Relaxed point defects in Cs2Zn3Te4 (Ibam)

Each is one defect in a periodic cell, named by the atoms that it adds and removes. Nearby atoms may have rearranged, and its site needn't be the most stable one. Unless it was free, the lattice is the bulk crystal's, which may come from another functional.

One Te vacancy (Cs12Te23Zn18, charge +2), relaxed in r2SCAN:
53
Lattice="0 12.7364 0 9.6732 6.3682 -7.7041 -9.6732 6.3682 -7.7041" pbc="T T T"
Te 1.774 11.066 -13.172
Te -1.708 14.451 -13.132
Te -1.427 20.807 -13.13
Zn 3.233 12.655 -11.662
Zn 0.046 9.857 -11.598
Zn -3.203 12.748 -11.567
Zn -3.267 16.183 -11.649
Zn -3.201 22.108 -11.562
Zn 3.209 22.053 -11.647
Zn -0.378 19.434 -11.26
Zn -0.238 15.306 -11.244
Zn 3.573 15.796 -11.189
Te -1.695 11.111 -10.074
Te 4.616 11.055 -10.088
Te -4.613 14.448 -10.079
Te -1.41 17.379 -10.116
Te -4.924 20.762 -10.069
Te 1.472 20.759 -10.072
Te 1.782 14.323 -10.033
Te 4.992 17.509 -10.003
Cs -8.171 7.852 -7.886
Cs -4.86 11.217 -7.862
Cs 7.827 11.203 -7.858
Cs -7.9 14.349 -7.856
Cs 4.687 7.941 -7.659
Cs -4.685 17.549 -7.739
Cs 8.191 17.576 -7.743
Cs -1.72 7.942 -7.612
Cs 1.481 11.151 -7.629
Cs 4.972 14.311 -7.596
Cs 1.732 17.565 -7.64
Cs -1.487 14.286 -7.523
Te -5.049 8.098 -5.416
Te -1.774 11.067 -5.369
Te 4.679 11.095 -5.421
Te -4.721 14.367 -5.41
Te -1.472 4.72 -5.335
Te 4.997 4.731 -5.339
Te 1.456 8.019 -5.328
Te 1.779 14.44 -5.329
Zn -3.266 3.42 -3.881
Zn -3.183 9.341 -3.878
Zn 3.247 9.321 -3.879
Zn 0.011 9.799 -3.853
Zn -3.216 12.76 -3.91
Zn 3.254 12.753 -3.874
Zn 3.234 3.44 -3.808
Zn -0.011 6.37 -3.813
Zn -0.015 15.694 -3.833
Te 1.801 11.077 -2.383
Te -1.816 14.408 -2.364
Te 1.443 4.698 -2.277
Te -1.483 8.063 -2.339

One Te vacancy (Cs12Te23Zn18, charge -2), relaxed in r2SCAN:
53
Lattice="0 12.7364 0 9.6732 6.3682 -7.7041 -9.6732 6.3682 -7.7041" pbc="T T T"
Te -1.629 20.883 -13.112
Te 1.775 11.088 -12.991
Te -1.626 14.479 -12.955
Zn 0.838 18.532 -12.637
Zn 2.772 16.087 -11.768
Zn -0.017 9.592 -11.589
Zn -3.313 22.171 -11.643
Zn -3.175 12.81 -11.525
Zn 0.398 15.804 -11.469
Zn -3.134 16.176 -11.462
Zn 3.282 22.101 -11.505
Zn 3.184 12.77 -11.4
Te -1.298 17.442 -10.164
Te 4.798 17.419 -10.239
Te 1.561 20.643 -10.214
Te -1.782 11.055 -10.071
Te 4.807 11.102 -10.011
Te -4.703 14.411 -9.976
Te -5.049 20.865 -10.026
Te 1.766 14.073 -9.653
Cs -1.658 7.865 -7.955
Cs 1.729 17.514 -7.864
Cs -1.475 14.302 -7.781
Cs 4.704 7.956 -7.74
Cs 1.487 10.929 -7.714
Cs -8.025 14.43 -7.668
Cs -4.682 17.584 -7.724
Cs -4.998 11.218 -7.599
Cs 4.941 14.379 -7.636
Cs 8.052 17.606 -7.634
Cs -8.211 7.993 -7.502
Cs 7.905 11.278 -7.514
Te -5.057 7.989 -5.357
Te -1.78 11.047 -5.392
Te -4.632 14.466 -5.395
Te -1.403 4.71 -5.346
Te 4.833 4.917 -5.315
Te 1.45 7.997 -5.29
Te 4.671 11.05 -5.275
Te 1.772 14.472 -5.304
Zn -3.328 9.319 -3.89
Zn -0.025 9.797 -3.852
Zn -3.269 12.716 -3.879
Zn -3.177 3.427 -3.836
Zn 3.159 3.533 -3.782
Zn -0.044 6.377 -3.774
Zn 3.209 9.315 -3.786
Zn 3.217 12.785 -3.818
Zn -0.006 15.683 -3.778
Te -1.534 8.082 -2.347
Te 1.719 11.121 -2.329
Te -1.775 14.353 -2.32
Te 1.373 4.724 -2.187

One Te vacancy (Cs12Te23Zn18, charge +1, atomic moments summing to 0.4 μB), relaxed in r2SCAN:
53
Lattice="0 12.7364 0 9.6732 6.3682 -7.7041 -9.6732 6.3682 -7.7041" pbc="T T T"
Te 1.768 11.084 -13.14
Te -1.434 20.798 -13.139
Te -1.559 14.483 -13.047
Zn 3.225 22.067 -11.654
Zn 0.054 9.851 -11.594
Zn -3.096 12.777 -11.558
Zn -3.14 16.165 -11.616
Zn -3.197 22.105 -11.566
Zn 3.205 12.7 -11.548
Zn 0.282 15.629 -11.481
Zn 2.948 16.014 -11.544
Zn -0.366 19.437 -11.255
Te 4.774 17.442 -10.168
Te 4.656 11.023 -10.079
Te -1.704 11.058 -10.052
Te -4.578 14.438 -10.074
Te -1.306 17.375 -10.099
Te -4.923 20.782 -10.055
Te 1.502 20.759 -10.074
Te 1.768 14.19 -9.855
Cs -8.17 7.882 -7.803
Cs -4.913 11.193 -7.767
Cs 7.876 11.178 -7.777
Cs -7.918 14.343 -7.816
Cs 8.121 17.578 -7.782
Cs 4.745 7.912 -7.663
Cs 4.97 14.325 -7.685
Cs 1.755 17.542 -7.662
Cs -4.674 17.569 -7.748
Cs -1.741 7.919 -7.595
Cs 1.495 11.083 -7.554
Cs -1.477 14.27 -7.634
Te -5.135 8.076 -5.384
Te -1.811 11.056 -5.354
Te 4.739 11.082 -5.366
Te -4.719 14.386 -5.448
Te -1.45 4.684 -5.34
Te 5.032 4.761 -5.329
Te 1.47 7.991 -5.302
Te 1.815 14.454 -5.315
Zn -3.258 3.388 -3.891
Zn -3.341 9.337 -3.874
Zn 3.282 9.306 -3.868
Zn -0.015 9.794 -3.859
Zn -3.322 12.721 -3.891
Zn 3.277 12.757 -3.852
Zn 3.254 3.469 -3.804
Zn -0.034 6.359 -3.801
Zn -0.015 15.659 -3.828
Te -1.532 8.067 -2.371
Te 1.801 11.063 -2.386
Te -1.826 14.365 -2.376
Te 1.434 4.692 -2.269

One Te vacancy (Cs12Te23Zn18, charge -1, atomic moments summing to 0.5 μB), relaxed in r2SCAN:
53
Lattice="0 12.7364 0 9.6732 6.3682 -7.7041 -9.6732 6.3682 -7.7041" pbc="T T T"
Te -1.545 20.786 -13.172
Te 1.77 11.069 -13.031
Te -1.552 14.521 -12.962
Zn 0.813 18.385 -11.984
Zn 2.727 16.419 -11.669
Zn -3.23 22.075 -11.672
Zn 3.266 22.073 -11.551
Zn -0.002 22.288 -11.638
Zn -3.103 12.8 -11.549
Zn 3.135 12.81 -11.485
Zn -3.119 16.221 -11.506
Zn 0.303 15.771 -11.33
Te 4.805 17.475 -10.159
Te 1.555 20.56 -10.242
Te -1.726 11.01 -10.106
Te 4.726 11.12 -10.067
Te -1.337 17.519 -10.106
Te -4.996 20.818 -10.056
Te -4.637 14.433 -10.036
Te 1.735 14.178 -9.737
Cs -1.711 7.918 -7.774
Cs -4.918 11.23 -7.759
Cs -8.228 7.891 -7.734
Cs 4.726 7.959 -7.704
Cs 1.489 11.012 -7.718
Cs -1.483 14.295 -7.733
Cs 4.95 14.362 -7.661
Cs 1.726 17.525 -7.699
Cs -4.716 17.614 -7.691
Cs 8.108 17.568 -7.658
Cs 7.923 11.239 -7.617
Cs -8.007 14.317 -7.616
Te -5.259 8.198 -5.369
Te -1.802 11.07 -5.373
Te -4.643 14.443 -5.416
Te -1.426 4.694 -5.349
Te 4.929 4.853 -5.322
Te 1.442 8.003 -5.319
Te 4.688 11.061 -5.318
Te 1.776 14.444 -5.289
Zn -3.401 9.352 -3.895
Zn -0.05 9.793 -3.855
Zn -3.284 12.739 -3.866
Zn -3.217 3.435 -3.848
Zn 3.216 3.5 -3.799
Zn -0.06 6.383 -3.808
Zn 3.24 9.285 -3.836
Zn 3.231 12.741 -3.814
Zn -0.007 15.68 -3.788
Te -1.577 8.073 -2.394
Te 1.749 11.041 -2.338
Te -1.803 14.39 -2.326
Te 1.408 4.734 -2.247

One Zn vacancy (Cs12Te24Zn17, charge -2), loosely relaxed in r2SCAN:
53
Lattice="0 12.7364 0 9.6732 6.3682 -7.7041 -9.6732 6.3682 -7.7041" pbc="T T T"
Te -1.875 14.395 -13.113
Te 1.576 17.629 -13.15
Te -1.459 20.775 -13.069
Te 1.815 11.058 -13.009
Zn -3.283 12.754 -11.67
Zn 0 9.764 -11.558
Zn 3.029 16.134 -11.596
Zn -0.007 18.964 -11.557
Zn -3.269 22.012 -11.58
Zn -3.038 16.14 -11.52
Zn 3.266 22.017 -11.537
Zn 3.29 12.746 -11.45
Te -1.817 11.054 -10.107
Te 4.976 17.425 -10.095
Te 1.459 20.771 -10.051
Te 4.776 11.011 -10.024
Te -4.7 14.369 -10.035
Te 1.877 14.38 -10.001
Te -1.588 17.628 -9.962
Te -5.065 20.794 -10.032
Cs -1.423 14.353 -7.98
Cs 1.526 11.192 -7.763
Cs 1.692 17.512 -7.843
Cs 4.677 7.881 -7.701
Cs -1.745 7.979 -7.704
Cs -4.947 11.2 -7.682
Cs -7.929 14.349 -7.716
Cs 4.996 14.253 -7.703
Cs -4.733 17.567 -7.733
Cs 7.971 11.142 -7.578
Cs 8.139 17.565 -7.648
Cs -8.248 7.991 -7.436
Te 4.898 4.644 -5.384
Te -1.42 4.69 -5.383
Te -4.973 8 -5.374
Te -1.745 11.09 -5.386
Te -4.617 14.421 -5.377
Te 1.723 14.372 -5.387
Te 1.468 8.042 -5.348
Te 4.696 11.058 -5.326
Zn -3.158 3.393 -3.857
Zn 3.155 3.395 -3.853
Zn 0.001 6.361 -3.853
Zn -3.255 9.325 -3.882
Zn -0.005 9.8 -3.856
Zn 3.22 12.729 -3.872
Zn -0.002 15.657 -3.85
Zn 3.256 9.328 -3.825
Zn -3.216 12.726 -3.842
Te -1.475 8.036 -2.361
Te 1.422 4.689 -2.319
Te 1.742 11.091 -2.333
Te -1.73 14.367 -2.322

One Zn vacancy (Cs12Te24Zn17, charge -1, atomic moments summing to 0.6 μB), loosely relaxed in r2SCAN:
53
Lattice="0 12.7364 0 9.6732 6.3682 -7.7041 -9.6732 6.3682 -7.7041" pbc="T T T"
Te 1.576 17.646 -13.137
Te -1.446 20.778 -13.069
Te 1.81 11.067 -13.021
Te -1.774 14.406 -13.021
Zn 0.005 9.783 -11.557
Zn -3.269 12.75 -11.633
Zn 3.039 16.136 -11.62
Zn -0.023 18.977 -11.551
Zn -3.255 22.005 -11.579
Zn 3.293 12.737 -11.482
Zn -3.063 16.152 -11.499
Zn 3.25 22.008 -11.548
Te -1.805 11.064 -10.1
Te 1.788 14.376 -10.096
Te 4.94 17.401 -10.089
Te 1.452 20.765 -10.056
Te 4.746 11.014 -10.026
Te -4.694 14.381 -10.042
Te -1.58 17.619 -9.961
Te -5.044 20.786 -10.044
Cs -1.457 14.351 -7.92
Cs 1.674 17.523 -7.816
Cs 4.69 7.888 -7.679
Cs -1.754 7.975 -7.689
Cs -4.943 11.195 -7.705
Cs 1.511 11.173 -7.734
Cs 4.977 14.256 -7.712
Cs -7.919 14.356 -7.742
Cs 8.16 17.548 -7.674
Cs -4.728 17.567 -7.72
Cs 7.984 11.167 -7.608
Cs -8.201 7.985 -7.499
Te -1.431 4.68 -5.368
Te 4.939 4.661 -5.386
Te -4.978 8.018 -5.367
Te -1.754 11.097 -5.371
Te -4.639 14.411 -5.373
Te 1.752 14.388 -5.388
Te 1.463 8.038 -5.35
Te 4.717 11.045 -5.332
Zn -3.174 3.393 -3.854
Zn 0.004 6.356 -3.851
Zn -3.237 9.323 -3.874
Zn -0.007 9.797 -3.855
Zn 3.23 12.729 -3.875
Zn 3.181 3.408 -3.846
Zn 3.245 9.325 -3.833
Zn -3.255 12.714 -3.847
Zn -0.01 15.642 -3.849
Te -1.47 8.032 -2.353
Te 1.421 4.674 -2.325
Te 1.748 11.094 -2.346
Te -1.761 14.356 -2.321

One interstitial Te atom (Cs12Te25Zn18, charge -2), relaxed in r2SCAN:
55
Lattice="0 12.7364 0 9.6732 6.3682 -7.7041 -9.6732 6.3682 -7.7041" pbc="T T T"
Te -1.384 20.716 -13.105
Te 1.445 17.304 -13.021
Te 1.886 10.948 -12.877
Zn -0.43 15.664 -11.96
Zn -3.081 13.165 -11.852
Zn -3.374 16.36 -11.695
Zn -0.014 19.018 -11.57
Zn 3.365 21.895 -11.57
Zn 3.264 16.126 -11.488
Zn -3.209 21.916 -11.505
Zn 0.028 9.621 -11.4
Zn 3.395 12.712 -11.404
Te -0.605 13.263 -11.133
Te -4.701 14.504 -10.118
Te -1.581 17.489 -10.1
Te 5.133 17.483 -10.099
Te 1.603 20.546 -10.107
Te 4.807 10.903 -10.016
Te -5.114 20.702 -10.043
Te -1.809 10.363 -9.698
Te 2.399 14.444 -9.713
Cs 8.049 11.448 -8.064
Cs 1.442 11.198 -7.975
Cs 4.446 7.772 -7.837
Cs -4.932 11.137 -7.772
Cs -7.883 14.308 -7.671
Cs -1.457 14.32 -7.744
Cs 1.735 17.492 -7.745
Cs -4.767 17.551 -7.722
Cs -8.263 7.885 -7.515
Cs -1.687 7.6 -7.441
Cs 5.235 14.343 -7.45
Cs 8.241 17.717 -7.378
Te 7.292 8.696 -6.103
Te -1.714 11.045 -5.485
Te -4.565 14.331 -5.457
Te -4.964 7.984 -5.403
Te 1.463 8.044 -5.354
Te 4.406 11.19 -5.406
Te 1.774 14.485 -5.411
Te -1.422 4.662 -5.295
Te 5.132 4.764 -5.233
Zn 3.282 3.438 -3.853
Zn -3.224 9.334 -3.938
Zn -0.002 9.844 -3.898
Zn -3.081 12.698 -3.924
Zn -3.141 3.275 -3.83
Zn 0.025 6.395 -3.83
Zn 3.154 9.405 -3.812
Zn 3.043 12.766 -3.826
Zn 0.073 15.671 -3.828
Te -1.439 8.13 -2.384
Te -1.633 14.305 -2.372
Te 1.526 4.734 -2.333
Te 1.629 11.116 -2.269

One interstitial Te atom (Cs12Te25Zn18, charge -1, atomic moments summing to 0.6 μB), relaxed in r2SCAN:
55
Lattice="0 12.7364 0 9.6732 6.3682 -7.7041 -9.6732 6.3682 -7.7041" pbc="T T T"
Te -1.405 20.74 -13.07
Te 1.422 17.291 -13.009
Te 1.908 10.929 -12.92
Zn -3.366 13.199 -11.889
Zn -0.433 15.777 -11.85
Te -0.789 13.223 -11.592
Zn -3.4 16.419 -11.596
Zn 0.001 19.053 -11.572
Zn 3.381 21.885 -11.586
Zn -3.137 22.032 -11.46
Zn 0.105 9.613 -11.419
Zn 3.359 12.676 -11.395
Zn 3.194 16.042 -11.448
Te -4.722 14.534 -10.077
Te 5.071 17.416 -10.092
Te -1.532 17.473 -10.052
Te 1.622 20.539 -10.101
Te 4.801 10.9 -10.018
Te -5.014 20.762 -10.013
Te -1.653 10.548 -9.705
Te 2.196 14.337 -9.727
Cs 8.042 11.467 -8.08
Cs 4.492 7.735 -7.908
Cs -1.405 14.21 -7.902
Cs 1.549 11.101 -7.788
Cs -4.916 11.125 -7.728
Cs -7.893 14.294 -7.669
Cs 1.751 17.466 -7.717
Cs -4.728 17.562 -7.652
Cs -8.248 7.883 -7.553
Cs -1.695 7.678 -7.467
Cs 5.179 14.351 -7.545
Cs 8.223 17.658 -7.492
Te 7.273 8.723 -6.024
Te -4.538 14.315 -5.458
Te -4.985 7.974 -5.356
Te -1.708 11.048 -5.446
Te 4.478 11.236 -5.37
Te 1.782 14.468 -5.374
Te -1.406 4.659 -5.317
Te 5.106 4.74 -5.26
Te 1.5 8.023 -5.349
Zn -3.213 9.316 -3.929
Zn 0.036 9.844 -3.894
Zn -3.12 12.674 -3.891
Zn -3.136 3.29 -3.846
Zn 3.272 3.425 -3.831
Zn 0.043 6.376 -3.83
Zn 3.149 9.437 -3.828
Zn 3.118 12.818 -3.787
Zn 0.05 15.653 -3.82
Te -1.403 8.131 -2.388
Te 1.523 4.713 -2.318
Te 1.68 11.138 -2.275
Te -1.67 14.305 -2.348

One interstitial Cs atom (Cs13Te24Zn18, charge +1), loosely relaxed in r2SCAN:
55
Lattice="0 12.7364 0 9.6732 6.3682 -7.7041 -9.6732 6.3682 -7.7041" pbc="T T T"
Te -1.61 14.294 -13.123
Te 1.521 17.511 -13.037
Te -1.447 20.776 -13.044
Te 1.69 11.116 -12.849
Zn -3.075 15.976 -11.711
Zn -3.162 12.654 -11.649
Zn 0.13 15.628 -11.626
Zn 0.023 19.129 -11.561
Zn -3.222 22.108 -11.607
Zn -0.067 9.759 -11.427
Zn 3.179 22.01 -11.398
Zn 3.145 12.847 -11.325
Zn 3.176 16.353 -11.342
Te -4.698 14.284 -10.215
Te -5.115 20.973 -10.151
Te -1.321 17.324 -10.126
Te 4.732 11.048 -9.995
Te -1.826 11.072 -9.98
Te 1.745 14.489 -9.88
Te 5.033 17.476 -9.851
Te 1.398 20.758 -9.938
Cs -4.673 17.654 -9.301
Cs -8.08 7.925 -7.66
Cs -1.808 7.912 -7.685
Cs 4.751 7.95 -7.658
Cs 1.478 11.197 -7.665
Cs 8.013 11.182 -7.664
Cs -4.981 11.25 -7.669
Cs 5.012 14.243 -7.673
Cs -1.584 14.298 -7.676
Cs -7.872 14.402 -7.664
Cs 8.278 17.469 -7.663
Cs 1.727 17.619 -7.672
Cs -4.577 5.018 -5.987
Te 5.035 4.712 -5.487
Te 1.759 14.49 -5.457
Te 1.38 8.005 -5.414
Te -1.838 11.076 -5.377
Te 4.721 11.046 -5.334
Te -1.276 4.566 -5.19
Te -5.121 8.269 -5.161
Te -4.684 14.316 -5.153
Zn 3.183 3.599 -3.978
Zn 3.161 9.259 -3.961
Zn 3.138 12.844 -4.001
Zn -0.09 9.748 -3.937
Zn 0.046 6.379 -3.753
Zn -3.217 9.39 -3.72
Zn -3.171 12.668 -3.715
Zn 0.158 15.605 -3.683
Zn -3.055 3.241 -3.611
Te 1.659 11.104 -2.517
Te 1.539 4.762 -2.272
Te -1.446 8.036 -2.295
Te -1.608 14.279 -2.209

One interstitial Zn atom (Cs12Te24Zn19, charge +2), relaxed in r2SCAN:
55
Lattice="0 12.7364 0 9.6732 6.3682 -7.7041 -9.6732 6.3682 -7.7041" pbc="T T T"
Te 1.771 11.047 -13.133
Te -1.78 14.37 -13.072
Te 1.557 17.343 -13.069
Te -1.424 20.732 -13.062
Zn 3.195 21.98 -11.756
Zn -0.003 9.776 -11.579
Zn -3.256 12.7 -11.59
Zn 3.078 12.702 -11.582
Zn 0.01 15.625 -11.59
Zn -3.246 16.134 -11.58
Zn 0.079 19.065 -11.591
Zn -3.253 22.001 -11.589
Zn 3.207 16.159 -11.408
Te -1.787 11.034 -10.095
Te 4.762 11.131 -10.077
Te -4.723 14.364 -10.093
Te -1.416 17.399 -10.106
Te -5.088 20.737 -10.11
Te 1.542 20.79 -10.104
Te 1.772 14.362 -10.034
Te 5.011 17.428 -10.016
Cs -1.736 7.896 -7.914
Cs -4.775 17.513 -7.929
Cs -8.228 7.864 -7.754
Cs -4.983 11.113 -7.829
Cs -1.536 14.282 -7.823
Cs 1.453 11.175 -7.728
Cs -7.962 14.226 -7.739
Cs 1.719 17.554 -7.726
Cs 4.708 7.911 -7.632
Cs 7.934 11.131 -7.551
Cs 4.902 14.269 -7.555
Cs 8.138 17.497 -7.639
Te -1.843 11.064 -5.468
Te -4.677 14.354 -5.469
Te 4.952 4.662 -5.374
Te -1.603 4.776 -5.384
Te -4.887 7.876 -5.37
Te 1.384 8.007 -5.423
Te 4.596 11.043 -5.351
Te 1.612 14.428 -5.373
Zn -0.051 9.807 -4.05
Zn -3.269 3.228 -3.89
Zn 3.16 3.402 -3.893
Zn 0.093 6.352 -3.865
Zn 3.17 9.262 -3.874
Zn -3.244 9.45 -3.888
Zn -3.258 12.714 -3.892
Zn 3.078 12.707 -3.885
Zn -3.253 6.323 -3.846
Zn -0.075 15.654 -3.763
Te -1.61 7.896 -2.365
Te 1.612 10.978 -2.401
Te 1.39 4.673 -2.341
Te -1.843 14.355 -2.324

Te in place of one Cs atom (Cs11Te25Zn18, charge +1), loosely relaxed in r2SCAN:
54
Lattice="0 12.7364 0 9.6732 6.3682 -7.7041 -9.6732 6.3682 -7.7041" pbc="T T T"
Te 1.578 17.416 -13.166
Te -1.449 20.835 -13.201
Te 1.801 11.056 -13.107
Te -1.756 14.431 -13.081
Zn 3.225 21.995 -11.666
Zn 0.061 9.775 -11.602
Zn 3.242 12.679 -11.599
Zn 3.349 15.999 -11.612
Zn -3.277 16.124 -11.605
Zn -0.265 19.177 -11.595
Zn -3.182 22.019 -11.579
Zn -3.174 12.72 -11.545
Zn -0.035 15.582 -11.482
Te 1.484 20.589 -10.201
Te -1.701 11.024 -10.071
Te 1.807 14.389 -10.078
Te -1.474 17.407 -10.109
Te 4.977 17.459 -10.114
Te -4.881 20.675 -10.059
Te 4.586 10.987 -10.038
Te -4.629 14.368 -10.016
Cs 4.707 7.839 -7.695
Cs -1.668 7.878 -7.716
Te -8.599 9.404 -7.7
Cs -4.83 11.041 -7.718
Cs 1.473 11.079 -7.71
Cs 7.597 11.308 -7.721
Cs -7.863 14.325 -7.732
Cs -1.453 14.259 -7.717
Cs 4.898 14.367 -7.714
Cs 1.731 17.492 -7.711
Cs -4.764 17.57 -7.719
Cs 8.356 17.729 -7.703
Te -4.894 7.94 -5.359
Te -1.702 11.025 -5.363
Te 4.59 10.996 -5.376
Te -4.62 14.357 -5.414
Te -1.481 4.661 -5.31
Te 4.993 4.699 -5.324
Te 1.802 14.4 -5.335
Te 1.48 7.862 -5.24
Zn -0.324 6.497 -3.895
Zn -3.201 9.301 -3.854
Zn -3.168 12.72 -3.883
Zn -0.018 15.601 -3.893
Zn 3.362 3.264 -3.795
Zn -3.28 3.372 -3.808
Zn 3.218 9.268 -3.764
Zn 0.051 9.79 -3.826
Zn 3.236 12.691 -3.817
Te 1.552 4.654 -2.25
Te 1.794 11.054 -2.318
Te -1.752 14.417 -2.327
Te -1.466 8.113 -2.236

Te in place of one Cs atom (Cs11Te25Zn18, charge -1), relaxed in r2SCAN:
54
Lattice="0 12.7364 0 9.6732 6.3682 -7.7041 -9.6732 6.3682 -7.7041" pbc="T T T"
Te -1.309 20.798 -13.115
Te 1.798 11.083 -12.986
Te -1.771 14.41 -12.967
Te 1.49 17.56 -12.852
Zn -3.125 22.024 -11.678
Zn 0.021 9.82 -11.503
Zn -3.224 12.722 -11.508
Zn 3.224 12.745 -11.478
Zn 0.029 15.722 -11.535
Zn -3.257 16.128 -11.517
Zn 3.252 16.171 -11.476
Zn 3.207 22.049 -11.496
Zn 0.014 19.172 -11.421
Te -4.856 20.722 -10.221
Te -1.795 11.034 -10.004
Te 4.697 11.066 -9.995
Te -4.718 14.351 -9.986
Te 1.765 14.412 -9.982
Te 5.076 17.428 -9.993
Te -1.522 17.456 -10.008
Te 1.449 20.845 -9.894
Te -8.192 8.764 -8.262
Cs 1.739 17.534 -7.78
Cs -1.784 7.906 -7.73
Cs 4.775 7.891 -7.728
Cs -5.122 10.965 -7.668
Cs 1.476 11.176 -7.658
Cs -7.917 14.289 -7.723
Cs -1.571 14.257 -7.743
Cs 5.074 14.263 -7.66
Cs -4.922 17.712 -7.736
Cs 8.53 17.941 -7.727
Cs 8.095 11.02 -7.616
Te 1.799 14.382 -5.468
Te -1.564 4.666 -5.433
Te 5.079 4.722 -5.441
Te -1.779 10.989 -5.393
Te 4.644 10.962 -5.386
Te -4.811 14.353 -5.411
Te 1.441 7.828 -5.269
Te -4.987 8.019 -5.269
Zn 3.371 3.322 -3.978
Zn -0.03 15.593 -4.008
Zn -3.355 3.377 -3.915
Zn -0.333 6.385 -3.928
Zn -0.001 9.74 -3.871
Zn -3.276 12.71 -3.94
Zn 3.23 12.72 -3.902
Zn 3.203 9.24 -3.813
Zn -3.221 9.272 -3.807
Te -1.845 14.422 -2.52
Te 1.522 4.463 -2.389
Te 1.775 11.046 -2.428
Te -1.443 8.029 -2.251

Te in place of one Cs atom (Cs11Te25Zn18, charge -3), loosely relaxed in r2SCAN:
54
Lattice="0 12.7364 0 9.6732 6.3682 -7.7041 -9.6732 6.3682 -7.7041" pbc="T T T"
Te -1.304 20.775 -13.113
Te 1.747 11.05 -12.877
Te -1.863 14.389 -12.876
Te 1.474 17.517 -12.84
Zn -3.17 21.995 -11.715
Zn 0.013 15.67 -11.553
Zn -3.325 12.687 -11.461
Zn 3.198 12.77 -11.487
Zn -3.329 16.146 -11.49
Zn -0.026 9.776 -11.431
Zn 3.272 16.178 -11.448
Zn 0.002 19.145 -11.422
Zn 3.141 22.021 -11.444
Te -4.959 20.808 -10.263
Te -1.869 11.015 -9.963
Te 4.679 11.061 -9.994
Te -4.856 14.369 -10.033
Te 1.748 14.43 -9.961
Te -1.553 17.45 -10.006
Te 5.071 17.442 -9.946
Te 1.405 20.783 -9.834
Cs -1.879 7.883 -7.708
Cs 4.772 7.937 -7.705
Cs 8.528 10.633 -7.714
Cs -5.416 10.797 -7.718
Cs 1.44 11.266 -7.714
Cs 5.192 14.238 -7.71
Cs -7.915 14.338 -7.697
Cs -1.717 14.316 -7.715
Cs 1.701 17.528 -7.71
Cs -5.181 17.961 -7.714
Cs 8.665 18.065 -7.702
Te -7.957 7.932 -7.629
Te 1.4 8.061 -5.564
Te 5.064 4.726 -5.486
Te -1.851 11.032 -5.46
Te 1.742 14.432 -5.468
Te -1.57 4.71 -5.419
Te 4.676 11.054 -5.411
Te -4.849 14.363 -5.374
Te -4.932 8.061 -5.161
Zn 3.265 3.456 -3.992
Zn -0.017 6.402 -4.007
Zn 3.131 9.295 -3.951
Zn -0.033 9.789 -3.971
Zn -3.32 12.679 -3.958
Zn -3.334 3.405 -3.91
Zn 3.189 12.765 -3.937
Zn -0.002 15.68 -3.884
Zn -3.144 9.247 -3.716
Te 1.476 4.782 -2.592
Te 1.736 11.066 -2.523
Te -1.853 14.383 -2.538
Te -1.293 8.031 -2.294

Te in place of one Cs atom (Cs11Te25Zn18, charge -2, atomic moments summing to 0.5 μB), loosely relaxed in r2SCAN:
54
Lattice="0 12.7364 0 9.6732 6.3682 -7.7041 -9.6732 6.3682 -7.7041" pbc="T T T"
Te -1.345 20.779 -13.106
Te 1.749 11.054 -12.886
Te -1.832 14.396 -12.895
Te 1.487 17.513 -12.84
Zn -3.176 22.024 -11.686
Zn -3.31 12.705 -11.474
Zn 3.215 12.744 -11.453
Zn -0.003 15.692 -11.504
Zn -3.317 16.149 -11.501
Zn -0.039 9.785 -11.448
Zn 3.27 16.18 -11.423
Zn -0.032 19.141 -11.438
Zn 3.163 22.024 -11.448
Te -4.957 20.787 -10.254
Te -1.869 11.024 -9.967
Te 4.691 11.045 -9.98
Te -4.832 14.38 -10.031
Te 1.754 14.423 -9.955
Te -1.556 17.452 -9.996
Te 5.076 17.445 -9.945
Te 1.4 20.786 -9.882
Te -7.972 7.929 -7.681
Cs -1.864 7.888 -7.71
Cs 4.767 7.931 -7.704
Cs 8.43 10.737 -7.705
Cs -5.33 10.868 -7.721
Cs 1.434 11.243 -7.706
Cs 5.158 14.24 -7.704
Cs -7.936 14.329 -7.709
Cs -1.692 14.312 -7.71
Cs 1.704 17.543 -7.711
Cs -5.098 17.858 -7.722
Cs 8.58 17.965 -7.691
Te 5.072 4.721 -5.475
Te 1.404 8.057 -5.524
Te -1.867 11.026 -5.453
Te 1.75 14.431 -5.477
Te -1.561 4.708 -5.43
Te 4.683 11.044 -5.421
Te -4.825 14.373 -5.364
Te -4.958 8.042 -5.175
Zn 3.266 3.446 -4.001
Zn -0.029 6.391 -3.991
Zn -0.043 9.789 -3.966
Zn 3.199 12.753 -3.964
Zn -3.312 3.411 -3.904
Zn 3.154 9.299 -3.945
Zn -3.3 12.7 -3.932
Zn -0.01 15.692 -3.925
Zn -3.172 9.286 -3.747
Te 1.48 4.762 -2.574
Te 1.727 11.07 -2.517
Te -1.818 14.392 -2.511
Te -1.349 8.029 -2.327
